Relaxed surfaces of Al2SrIr4Si2 (P4/mmm)

Miller indices refer to the conventional cell with roughly a = 4.2 Å, c = 8.1 Å. A slab's termination, or an adsorbate's site, needn't be the most stable one. Unless it was free, the lattice is the bulk crystal's, which may come from another functional.

A (001) slab (4 Al, 8 Ir, 4 Si and 2 Sr atoms), relaxed in RPBE:
18
Lattice="5.9251 0 0 0 5.9251 0 0 0 23.7628" pbc="T T F"
Sr 2.963 0 7.844
Si 0 0 9.015
Si 2.963 2.963 9.015
Ir 1.457 1.506 10.269
Ir 4.468 1.506 10.269
Ir 1.457 4.42 10.269
Ir 4.468 4.42 10.269
Al 2.963 0 11.813
Al 0 0 11.881
Al 0 2.963 11.95
Al 2.963 2.963 11.881
Ir 1.506 1.457 13.494
Ir 4.42 1.457 13.494
Ir 1.506 4.468 13.494
Ir 4.42 4.468 13.494
Si 0 0 14.748
Si 2.963 2.963 14.748
Sr 0 2.963 15.919

A (001) slab with CO added as an adsorbate (4 Al, 1 C, 8 Ir, 1 O, 4 Si and 2 Sr atoms), relaxed in RPBE with the first 11 atoms held:
20
Lattice="5.9251 0 0 0 5.9251 0 0 0 23.7628" pbc="T T F"
Sr 2.963 0 6.594
Si 0 0 7.765
Si 2.963 2.963 7.765
Ir 1.457 1.506 9.019
Ir 4.468 1.506 9.019
Ir 1.457 4.42 9.019
Ir 4.468 4.42 9.019
Al 0 0 10.631
Al 2.963 0 10.563
Al 2.963 2.963 10.631
Al 0 2.963 10.7
Ir 1.497 1.464 12.241
Ir 4.425 1.464 12.239
Ir 1.49 4.464 12.243
Ir 4.432 4.464 12.242
Si 2.961 2.973 13.45
Si 5.923 5.924 13.449
Sr 5.921 2.941 14.856
C 5.887 5.704 15.536
O 5.858 0.706 16.325
